Relaxed structures: Fd-3m CoAl2O4(110) on Pnma YScO3(001)

1 cell of CoAl2O4(110) on 1 of YScO3(001), with [1-10] along [100]; the film is strained by +0.2% and −2.2% in the plane and +1.1% along its normal. The learned potential PET-MAD placed the film on the substrate, for up to three pairs of terminations. DFT then relaxed up to 6 Å on each side of the interface, with the rest of the substrate held and the rest of the film rigid, and the same atoms of each slab alone.

The interface (28 Al, 14 Co, 98 O, 14 Sc and 14 Y atoms), relaxed in r2SCAN+rVV10:
168
Lattice="5.7148 0 0 0 7.8883 0 0 0 53.76" pbc="T T F"
O 2.092 0.181 7.414
O 2.09 3.762 7.41
O 0.326 5.915 7.679
Y 3.076 1.974 8.15
Sc 0.224 3.983 8.194
Y 2.609 5.918 8.182
Sc 0.224 7.848 8.2
O 5.346 1.972 8.446
O 4.062 4.486 9.267
O 4.067 7.343 9.269
O 1.082 4.363 9.957
O 1.086 7.458 9.957
O 2.532 1.971 10.225
Y 5.357 5.912 10.735
Sc 2.9 3.961 10.902
Sc 2.902 7.87 10.902
Y 0.382 1.973 11.012
O 3.196 5.916 11.603
O 4.611 0.572 11.942
O 4.612 3.376 11.941
O 1.756 0.532 12.574
O 1.756 3.413 12.574
O 0.326 5.916 12.897
Y 3.221 1.972 13.497
Sc 0 0 13.599
Sc 0 3.944 13.599
Y 2.494 5.916 13.702
O 5.389 1.972 14.302
O 3.959 4.476 14.625
O 3.959 7.357 14.625
O 1.102 4.476 15.283
O 1.102 7.357 15.283
O 2.531 1.972 15.606
Y 5.351 5.916 16.205
Sc 2.857 0 16.308
Sc 2.857 3.944 16.308
Y 0.364 1.972 16.41
O 3.183 5.916 17.01
O 4.613 0.532 17.333
O 4.613 3.413 17.333
O 1.756 0.532 17.991
O 1.756 3.413 17.991
O 0.326 5.916 18.314
Y 3.221 1.972 18.914
Sc 0 0 19.016
Sc 0 3.944 19.016
Y 2.494 5.916 19.119
O 5.389 1.972 19.718
O 3.959 4.476 20.042
O 3.959 7.357 20.042
O 1.117 4.523 20.663
O 1.095 7.333 20.698
O 2.549 1.954 21.024
Y 5.321 5.904 21.573
Sc 2.829 3.987 21.719
Y 0.408 1.96 21.84
Sc 2.82 7.812 21.752
O 4.62 3.443 22.612
O 3.251 5.903 22.601
O 4.572 0.508 22.724
O 1.721 0.564 23.349
O 1.734 3.373 23.288
O 0.427 5.941 23.798
Y 3.33 1.97 24.152
Sc 5.667 4.04 24.26
Sc 0.001 7.845 24.317
O 5.548 2.004 24.699
Y 2.622 5.71 24.945
O 3.86 3.977 25.337
O 3.811 0.03 25.751
O 1.162 3.938 25.882
O 0.928 0.138 26.096
Al 0.771 2.19 26.187
Co 3.75 3.211 27.175
Al 2.37 0.047 27.261
O 2.22 1.939 27.251
O 2.46 6.085 27.253
Al 5.165 7.875 27.308
O 5.054 6.082 27.423
O 5.285 1.947 27.46
Co 0.856 5.029 27.466
O 3.732 7.859 28.512
O 0.924 0.168 28.582
Al 3.738 5.952 28.685
Al 0.872 1.978 28.862
O 3.733 4.072 28.913
O 0.889 3.846 28.979
Co 3.74 0.982 30.185
O 2.149 2.093 30.228
Al 2.317 3.989 30.211
Al 5.162 3.99 30.215
O 2.492 5.87 30.179
O 4.983 5.867 30.212
Co 0.877 6.948 30.189
O 5.331 2.092 30.252
O 0.882 3.902 31.467
O 3.739 4.065 31.468
Al 0.881 2.011 31.653
Al 3.739 5.956 31.652
O 0.881 0.12 31.837
O 3.739 7.847 31.837
Al 2.31 0.039 33.094
Al 5.168 0.039 33.094
O 2.131 1.931 33.094
O 5.347 1.934 33.094
Co 3.738 3.008 33.095
Co 0.881 4.959 33.094
O 2.489 6.034 33.095
O 4.988 6.035 33.095
O 0.881 0.121 34.352
O 3.739 7.847 34.351
Al 0.881 2.012 34.536
Al 3.738 5.956 34.537
O 0.882 3.903 34.721
O 3.739 4.064 34.721
Co 3.738 1.015 35.978
O 2.13 2.091 35.979
O 5.346 2.09 35.979
Al 2.31 3.983 35.978
Al 5.168 3.983 35.978
O 2.49 5.878 35.979
O 4.988 5.876 35.978
Co 0.881 6.952 35.979
O 0.882 3.902 37.236
O 3.739 4.065 37.236
Al 0.881 2.011 37.421
Al 3.739 5.956 37.42
O 0.881 0.12 37.605
O 3.739 7.847 37.605
Al 2.31 0.039 38.862
Al 5.168 0.039 38.862
O 2.131 1.931 38.863
O 5.347 1.934 38.863
Co 3.738 3.008 38.863
Co 0.881 4.959 38.862
O 2.489 6.034 38.863
O 4.988 6.035 38.863
O 0.881 0.121 40.12
O 3.739 7.847 40.119
Al 0.881 2.012 40.304
Al 3.738 5.956 40.305
O 0.882 3.903 40.489
O 3.739 4.064 40.489
O 2.161 2.097 41.716
O 5.315 2.097 41.717
O 2.504 5.869 41.742
O 4.973 5.868 41.742
Co 0.881 6.857 41.678
Co 3.739 0.968 41.762
Al 2.298 4.008 41.752
Al 5.18 4.008 41.752
O 0.881 3.864 43.028
O 3.739 4.07 43.013
Al 0.88 2.028 43.077
O 0.879 0.17 43.214
Al 3.74 5.905 43.329
O 3.741 7.855 43.494
Co 3.736 2.908 44.451
O 2.383 6.054 44.549
Al 2.171 7.797 44.486
Al 5.307 7.798 44.491
O 2.201 1.838 44.556
O 5.276 1.841 44.566
O 5.096 6.054 44.552
Co 0.883 4.902 45.016
O 0.883 0.196 45.833
Al 0.886 2.002 45.8
O 0.899 3.577 46.372

The strained slab of Fd-3m CoAl2O4(110) alone (28 Al, 14 Co and 56 O atoms), relaxed in r2SCAN+rVV10:
98
Lattice="5.7148 0 0 0 7.8883 0 0 0 34.56" pbc="T T F"
O 0.893 3.582 6.889
O 0.883 0.194 7.412
Al 0.884 2 7.456
Co 0.883 4.861 8.302
O 2.206 1.841 8.698
O 5.273 1.843 8.694
Co 3.738 2.974 8.711
O 2.382 6.039 8.709
O 5.098 6.039 8.708
Al 5.306 7.789 8.75
Al 2.173 7.788 8.752
O 3.74 7.841 9.746
Al 3.74 5.9 9.933
O 0.881 0.164 10.023
Al 0.882 2.022 10.166
O 0.882 3.866 10.223
O 3.74 4.058 10.243
Co 3.739 0.97 11.472
O 2.154 2.098 11.539
O 5.325 2.098 11.539
Al 2.302 4.003 11.505
Al 5.177 4.003 11.505
O 2.51 5.864 11.51
O 4.969 5.864 11.51
Co 0.882 6.864 11.574
O 0.883 3.903 12.769
O 3.739 4.066 12.769
Al 0.882 2.012 12.954
Al 3.739 5.957 12.954
O 0.882 0.121 13.138
O 3.74 7.848 13.138
Al 2.311 0.04 14.395
Al 5.168 0.04 14.396
O 2.131 1.932 14.396
O 5.348 1.934 14.396
Co 3.739 3.009 14.396
Co 0.881 4.96 14.395
O 2.49 6.035 14.396
O 4.988 6.035 14.396
O 0.882 0.122 15.653
O 3.74 7.847 15.653
Al 0.882 2.012 15.838
Al 3.739 5.956 15.838
O 0.883 3.904 16.022
O 3.74 4.065 16.022
Co 3.739 1.016 17.279
O 2.131 2.091 17.28
O 5.347 2.09 17.28
Al 2.311 3.984 17.279
Al 5.168 3.984 17.279
O 2.49 5.879 17.28
O 4.989 5.876 17.28
Co 0.881 6.953 17.28
O 0.883 3.903 18.537
O 3.739 4.066 18.537
Al 0.882 2.012 18.722
Al 3.739 5.957 18.722
O 0.882 0.121 18.906
O 3.74 7.848 18.906
Al 2.311 0.04 20.163
Al 5.168 0.04 20.164
O 2.131 1.932 20.164
O 5.348 1.934 20.164
Co 3.739 3.009 20.164
Co 0.881 4.96 20.163
O 2.49 6.035 20.164
O 4.988 6.035 20.164
O 0.882 0.122 21.422
O 3.74 7.847 21.421
Al 0.882 2.012 21.606
Al 3.739 5.956 21.606
O 0.883 3.904 21.79
O 3.74 4.065 21.79
O 2.161 2.098 23.017
O 5.316 2.098 23.018
O 2.505 5.87 23.043
O 4.973 5.869 23.044
Co 0.882 6.858 22.979
Co 3.739 0.969 23.063
Al 2.299 4.009 23.054
Al 5.18 4.009 23.053
O 0.882 3.864 24.33
O 3.739 4.071 24.314
Al 0.881 2.029 24.378
O 0.88 0.17 24.515
Al 3.741 5.906 24.63
O 3.742 7.856 24.795
Co 3.737 2.908 25.752
O 2.384 6.055 25.85
Al 2.172 7.798 25.787
Al 5.308 7.798 25.793
O 2.202 1.838 25.857
O 5.276 1.842 25.867
O 5.097 6.054 25.853
Co 0.884 4.903 26.317
O 0.884 0.196 27.134
Al 0.886 2.003 27.101
O 0.899 3.578 27.673
